Relaxed structures: Au on In2AsP(001)

The contact is strained to fit the semiconductor's face, in one or more orientations, and the learned potential PET-MAD chose the terminations. DFT then relaxed each cell, with the semiconductor's middle held.

A periodic cell with two interfaces (10 As, 27 Au, 21 In and 8 P atoms), relaxed in r2SCAN:
66
Lattice="4.2473 4.2479 0 -4.2473 4.2479 0 -2.1314 2.0981 43.0686" pbc="T T T"
As -2.124 4.248 1.5
As 2.124 4.248 1.5
In -2.124 2.124 3.049
In -2.124 6.372 3.049
P 0 2.124 4.501
P 0 6.372 4.501
In -4.247 4.248 5.954
In 0 4.248 5.954
As -2.124 4.248 7.501
As 2.124 4.248 7.501
In -2.127 2.123 9.039
In -2.127 6.371 9.041
P -0.006 2.12 10.481
P -0.002 6.368 10.481
In -4.253 4.243 11.922
In -0.006 4.244 11.922
As 2.118 4.223 13.474
As -2.13 4.258 13.474
In -2.131 6.363 15.124
In 2.117 6.363 15.057
Au -0.032 2.114 16.93
Au 0.018 6.361 16.93
Au -2.131 4.223 17.119
Au 2.116 4.25 17.118
Au -0.007 4.236 19.124
In -2.131 6.359 19.101
Au 2.116 6.359 19.109
Au -0.008 8.483 19.123
Au -0.017 2.111 21.126
Au 0.003 6.359 21.126
Au -2.131 4.219 21.15
Au 2.117 4.251 21.151
Au -0.007 4.235 23.114
Au -2.131 6.359 23.109
Au -0.007 8.483 23.114
Au 2.117 6.359 23.155
Au -2.13 4.241 25.1
Au -4.247 6.359 25.092
Au -0.013 6.359 25.092
Au -2.13 8.475 25.1
Au -2.13 2.11 27.037
Au -4.254 4.234 27.03
Au -0.007 4.234 27.03
Au -2.13 6.358 27.045
Au -4.253 6.357 28.988
Au -0.007 6.357 28.988
Au -2.13 4.232 29.105
Au -2.13 8.481 29.105
In -2.131 2.108 30.936
In -2.13 6.356 30.94
As -4.256 6.35 32.565
As -0.006 6.351 32.565
In -0.008 4.226 34.12
In -0.008 8.474 34.12
P -2.131 4.222 35.568
P -2.131 8.47 35.568
In -2.131 6.346 37.021
In 2.116 6.346 37.021
As -4.255 6.346 38.568
As -0.008 6.346 38.568
In -0.008 4.222 40.116
In -0.008 8.47 40.116
P -2.131 4.222 41.569
P -2.131 8.47 41.569
In -2.131 2.098 43.022
In -2.131 6.346 43.022

A periodic cell with two interfaces (20 As, 54 Au, 42 In and 16 P atoms), relaxed in r2SCAN:
132
Lattice="8.4947 0 0 0 8.4958 0 4.2382 -1.5774 42.845" pbc="T T T"
As 2.124 0 1.5
As 6.371 0 1.5
As 2.124 4.248 1.5
As 6.371 4.248 1.5
In 2.124 2.124 3.048
In 6.371 2.124 3.048
In 2.124 6.372 3.048
In 6.371 6.372 3.048
P 4.247 2.124 4.501
P 8.495 2.124 4.501
P 4.247 6.372 4.501
P 8.495 6.372 4.501
In 4.247 0 5.954
In 8.495 0 5.954
In 4.247 4.248 5.954
In 8.495 4.248 5.954
As 2.124 0 7.501
As 6.371 0 7.501
As 2.124 4.248 7.501
As 6.371 4.248 7.501
In 2.122 2.125 9.063
In 6.369 2.125 9.063
In 2.122 6.374 9.051
In 6.369 6.374 9.05
P 4.245 2.135 10.52
P 8.493 2.135 10.52
P 4.245 6.385 10.493
P 8.493 6.385 10.493
In 4.245 -0.002 11.973
In 8.492 -0.002 11.973
In 4.245 4.275 11.966
In 8.492 4.275 11.966
As 2.121 -0.032 13.532
As 6.368 -0.032 13.532
As 2.121 4.32 13.527
As 6.368 4.32 13.527
In 2.119 2.151 15.047
In 6.366 2.151 15.047
In 2.119 6.391 15.236
In 6.366 6.391 15.236
Au 4.242 4.974 16.644
Au 8.489 4.974 16.644
Au 4.242 2.131 16.738
Au 8.49 2.131 16.738
Au 4.242 7.747 16.651
Au 8.489 7.747 16.651
Au 2.118 0.682 18.036
Au 6.365 0.682 18.036
Au 2.118 3.55 18.075
Au 6.365 3.55 18.074
Au 2.117 6.353 18.172
Au 6.364 6.353 18.172
Au 4.239 2.108 19.621
Au 8.487 2.108 19.621
Au 4.239 7.768 19.62
Au 8.487 7.768 19.62
Au 4.239 4.923 19.658
Au 8.486 4.924 19.658
Au 2.115 0.684 20.995
Au 6.362 0.684 20.995
Au 2.114 3.508 21.078
Au 6.362 3.508 21.078
Au 2.115 6.333 21.077
Au 6.362 6.333 21.077
Au 4.238 -0.761 22.507
Au 8.485 -0.761 22.507
Au 4.238 2.074 22.509
Au 8.485 2.074 22.509
Au 4.237 4.899 22.582
Au 8.485 4.899 22.582
Au 6.362 0.632 23.876
Au 10.609 0.632 23.876
Au 6.361 3.469 24.012
Au 10.609 3.469 24.012
Au 6.361 6.29 24.001
Au 10.608 6.29 24.001
Au 4.238 -0.843 25.397
Au 8.485 -0.843 25.397
Au 4.238 2.02 25.393
Au 8.486 2.02 25.393
Au 4.238 4.833 25.543
Au 8.485 4.833 25.542
Au 6.362 0.558 26.719
Au 10.609 0.558 26.719
Au 6.362 3.411 26.97
Au 10.61 3.411 26.97
Au 6.362 6.211 26.962
Au 10.61 6.211 26.962
Au 4.239 -0.875 28.326
Au 8.486 -0.875 28.326
Au 4.239 1.981 28.329
Au 8.486 1.981 28.329
Au 4.238 4.796 28.509
Au 8.486 4.796 28.509
In 6.363 0.543 29.633
In 10.61 0.543 29.633
In 4.235 3.21 30.769
In 8.482 3.21 30.769
In 4.24 6.395 30.756
In 8.487 6.395 30.756
As 6.359 2.687 32.297
As 10.606 2.687 32.297
As 6.363 6.871 32.301
As 10.611 6.871 32.301
In 6.362 0.536 33.869
In 10.609 0.536 33.869
In 6.362 4.781 33.924
In 10.609 4.781 33.924
P 4.238 0.547 35.344
P 8.486 0.547 35.344
P 4.238 4.795 35.344
P 8.486 4.795 35.344
In 4.238 2.671 36.797
In 8.486 2.671 36.797
In 4.238 6.918 36.797
In 8.486 6.918 36.797
As 6.362 2.671 38.344
As 10.609 2.671 38.344
As 6.362 6.918 38.344
As 10.609 6.918 38.344
In 6.362 0.547 39.893
In 10.609 0.547 39.893
In 6.362 4.795 39.893
In 10.609 4.795 39.893
P 4.238 0.547 41.345
P 8.486 0.547 41.345
P 4.238 4.795 41.345
P 8.486 4.795 41.345
In 4.238 2.671 42.798
In 8.486 2.671 42.798
In 4.238 6.918 42.798
In 8.486 6.918 42.798

A periodic cell with two interfaces (25 As, 71 Au, 50 In and 20 P atoms), relaxed in r2SCAN:
166
Lattice="4.2473 4.2479 0 -12.742 8.4958 0 -0.464 3.4539 43.2248" pbc="T T T"
As -2.124 4.248 1.5
As 2.124 4.248 1.5
As -10.618 8.496 1.5
As -6.371 8.496 1.5
As -2.124 8.496 1.5
In -2.124 2.124 3.049
In -6.371 6.372 3.049
In -2.124 6.372 3.049
In -10.618 10.62 3.049
In -6.371 10.62 3.049
P 0 2.124 4.501
P -8.495 6.372 4.501
P -4.247 6.372 4.501
P 0 6.372 4.501
P -8.495 10.62 4.501
In -4.247 4.248 5.954
In 0 4.248 5.954
In -8.495 8.496 5.954
In -4.247 8.496 5.954
In -8.495 12.744 5.954
As -2.124 4.248 7.501
As 2.124 4.248 7.501
As -10.618 8.496 7.501
As -6.371 8.496 7.501
As -2.124 8.496 7.501
In -10.629 10.618 9.045
In -6.369 10.611 9.049
In -2.136 2.132 9.055
In -6.361 6.373 9.061
In -2.118 6.367 9.061
P -0.008 2.118 10.492
P -4.236 6.352 10.522
P -0.001 6.402 10.524
P -8.501 10.62 10.482
P -4.246 10.561 10.499
In 0.023 4.254 11.931
In -8.539 8.467 11.884
In -4.284 4.262 12.035
In -4.165 8.454 12.01
In -8.531 12.737 11.956
As -6.403 8.386 13.397
As 2.111 4.171 13.541
As -2.081 4.278 13.49
As -10.633 8.533 13.47
As -2.111 8.522 13.705
In -6.53 10.541 14.831
Au -10.66 10.56 14.924
In 2.334 6.356 15.004
Au -6.549 6.472 14.968
In -1.811 6.302 15.235
Au -3.605 4.953 16.943
Au 0.374 6.435 16.932
In -4.545 7.502 16.921
Au -7.143 8.492 16.875
In -10.093 8.803 16.946
Au -4.708 10.462 16.905
Au -8.312 11.129 16.884
Au -8.565 14.016 16.935
Au 1.833 3.823 16.981
Au -0.991 3.944 17.024
Au -2.176 9.053 17.061
Au -6.725 9.882 19.349
Au -7.456 12.699 19.327
Au 0.356 2.806 19.379
Au -2.577 3.471 19.359
Au 2.45 4.981 19.401
Au -0.475 5.566 19.446
Au -6.04 6.998 19.39
Au -8.823 7.76 19.393
Au -3.918 9.144 19.418
Au -9.59 10.591 19.378
Au -3.24 6.325 19.465
Au -1.084 8.369 19.472
Au 2.968 6.531 21.735
Au -11.188 10.054 21.733
Au -6.241 11.463 21.735
Au -9.052 12.19 21.744
Au 0.855 4.4 21.763
Au -2.015 5.094 21.811
Au -4.865 5.81 21.833
Au 0.121 7.222 21.79
Au -2.725 7.933 21.844
Au -5.534 8.639 21.791
Au -8.356 9.358 21.761
Au -3.427 10.766 21.806
Au 0.353 2.782 24.069
Au -2.513 3.489 24.121
Au 2.474 4.906 24.079
Au -0.386 5.63 24.125
Au -8.848 7.737 24.148
Au -6.737 9.839 24.126
Au -9.557 10.562 24.107
Au -7.407 12.669 24.087
Au -3.24 6.311 24.173
Au -6.059 7.028 24.205
Au -1.093 8.456 24.194
Au -3.91 9.136 24.194
Au -0.856 3.995 26.403
Au 1.281 6.108 26.409
Au -10.756 11.784 26.41
Au -8.597 13.916 26.355
Au -3.687 4.707 26.545
Au -1.614 6.813 26.469
Au -10.022 8.964 26.482
Au -5.1 10.35 26.461
Au -7.906 11.047 26.458
Au -4.436 7.495 26.566
Au -7.253 8.252 26.593
Au -2.263 9.656 26.588
Au -9.086 12.416 28.711
Au 0.849 4.468 28.843
Au 2.91 6.597 28.792
Au 0.095 7.166 28.763
Au -11.253 10.184 28.849
Au -6.286 11.618 28.847
Au -1.973 5.151 28.932
Au -2.788 7.933 28.945
Au -5.618 8.827 28.902
Au -3.459 10.789 28.928
Au -4.857 5.759 29.098
Au -8.425 9.6 29.111
In -0.491 3.551 31.071
In -4.685 7.568 31.139
In -4.676 11.978 31.105
In -0.546 8.125 31.16
In -8.924 11.442 31.177
As -6.82 7.713 32.721
As 1.636 7.734 32.673
As -11.09 11.93 32.661
As -6.809 11.945 32.704
As -2.601 7.722 32.759
In 1.665 5.581 34.243
In -2.574 5.566 34.289
In -6.821 9.838 34.284
In -2.599 9.852 34.296
In -6.853 14.077 34.273
P -0.464 5.578 35.724
P -8.959 9.826 35.724
P -4.711 9.826 35.724
P -0.464 9.826 35.724
P -8.959 14.074 35.724
In -0.464 3.454 37.177
In -4.711 7.702 37.177
In -0.464 7.702 37.177
In -8.959 11.95 37.177
In -4.711 11.95 37.177
As -6.835 7.702 38.724
As -2.588 7.702 38.724
As 1.66 7.702 38.724
As -11.082 11.95 38.724
As -6.835 11.95 38.724
In -2.588 5.578 40.272
In 1.66 5.578 40.272
In -6.835 9.826 40.272
In -2.588 9.826 40.272
In -6.835 14.074 40.272
P -0.464 5.578 41.725
P -8.959 9.826 41.725
P -4.711 9.826 41.725
P -0.464 9.826 41.725
P -8.959 14.074 41.725
In -0.464 3.454 43.178
In -4.711 7.702 43.178
In -0.464 7.702 43.178
In -8.959 11.95 43.178
In -4.711 11.95 43.178

A periodic cell with two interfaces (20 As, 63 Au, 41 In and 16 P atoms), relaxed in r2SCAN:
140
Lattice="8.4947 0 0 0 8.4958 0 1.3059 -1.7317 44.7091" pbc="T T T"
As 2.124 0 1.5
As 6.371 0 1.5
As 2.124 4.248 1.5
As 6.371 4.248 1.5
In 2.124 2.124 3.049
In 6.371 2.124 3.049
In 2.124 6.372 3.049
In 6.371 6.372 3.049
P 4.247 2.124 4.501
P 8.495 2.124 4.501
P 4.247 6.372 4.501
P 8.495 6.372 4.501
In 4.247 0 5.954
In 8.495 0 5.954
In 4.247 4.248 5.954
In 8.495 4.248 5.954
As 2.124 0 7.501
As 6.371 0 7.501
As 2.124 4.248 7.501
As 6.371 4.248 7.501
In 2.102 2.123 9.047
In 6.381 2.118 9.04
In 2.098 6.369 9.064
In 6.385 6.375 9.057
P 4.247 2.109 10.457
P 8.481 2.089 10.518
P 4.247 6.383 10.485
P 8.481 6.359 10.567
In 4.215 0.012 11.937
In 4.275 4.238 11.887
In 8.468 -0.003 12.04
In 8.462 4.197 11.993
As 2.171 4.16 13.493
As 2.131 0.046 13.565
As 6.29 0.017 13.554
As 6.333 4.104 13.618
In 2.407 6.332 14.998
In 5.923 6.368 15.047
In 2.584 2.142 15.206
In 5.903 2.003 15.317
Au 8.348 4.817 15.464
Au 4.138 6.226 17.119
Au 4.161 3.393 17.239
Au 4.036 0.565 17.276
In 1.134 0.419 17.389
Au 6.873 0.456 17.442
Au 1.291 3.233 17.4
Au 6.991 3.264 17.513
Au 1.273 6.127 17.462
Au 6.967 6.168 17.547
Au 2.718 4.676 19.527
Au 2.7 7.513 19.522
Au 2.681 1.85 19.618
Au 5.488 1.865 19.634
Au 5.495 4.688 19.551
Au 5.476 7.527 19.574
Au 8.351 1.841 19.72
Au 8.367 4.664 19.668
Au 8.341 7.522 19.709
Au 4.101 6.084 21.725
Au 1.274 0.406 21.83
Au 4.08 0.414 21.763
Au 6.905 0.414 21.817
Au 1.286 3.26 21.806
Au 4.098 3.273 21.764
Au 6.924 3.26 21.807
Au 1.289 6.077 21.77
Au 6.92 6.073 21.787
Au 2.693 1.825 23.947
Au 5.508 1.829 23.921
Au 2.697 4.667 23.922
Au 5.513 4.667 23.922
Au 8.357 4.661 23.938
Au 2.69 7.487 23.933
Au 5.504 7.492 23.91
Au 8.352 1.823 23.966
Au 8.348 7.484 23.954
Au 1.284 0.406 26.141
Au 4.112 0.409 26.091
Au 6.947 0.407 26.095
Au 1.281 3.216 26.094
Au 4.109 3.223 26.067
Au 6.944 3.225 26.074
Au 1.281 6.088 26.094
Au 4.107 6.087 26.065
Au 6.946 6.084 26.074
Au 5.542 -0.994 28.226
Au 5.541 1.803 28.232
Au 2.722 4.649 28.163
Au 8.362 4.649 28.175
Au 5.538 4.654 28.167
Au 2.719 -0.98 28.299
Au 8.372 -0.982 28.307
Au 2.717 1.787 28.305
Au 8.37 1.788 28.314
Au 1.311 3.31 30.318
Au 1.308 6.007 30.322
Au 4.124 3.275 30.372
Au 6.972 3.281 30.365
Au 4.12 6.027 30.377
Au 6.973 6.031 30.37
Au 1.307 0.407 30.649
Au 4.149 0.4 30.596
Au 6.953 0.407 30.585
In 5.561 2.205 32.466
In 5.559 7.13 32.467
In 1.317 2.219 32.712
In 1.318 7.125 32.722
As 3.498 2.49 34.176
As 7.624 2.493 34.173
As 3.499 6.788 34.172
As 7.622 6.791 34.167
In 3.44 4.639 35.725
In 7.668 4.642 35.723
In 3.44 0.392 35.766
In 7.669 0.394 35.764
P 1.306 0.392 37.208
P 5.553 0.392 37.208
P 1.306 4.64 37.208
P 5.553 4.64 37.208
In 1.306 2.516 38.661
In 5.553 2.516 38.661
In 1.306 6.764 38.661
In 5.553 6.764 38.661
As 3.43 2.516 40.208
As 7.677 2.516 40.208
As 3.43 6.764 40.208
As 7.677 6.764 40.208
In 3.43 0.392 41.757
In 7.677 0.392 41.757
In 3.43 4.64 41.757
In 7.677 4.64 41.757
P 1.306 0.392 43.209
P 5.553 0.392 43.209
P 1.306 4.64 43.209
P 5.553 4.64 43.209
In 1.306 2.516 44.662
In 5.553 2.516 44.662
In 1.306 6.764 44.662
In 5.553 6.764 44.662
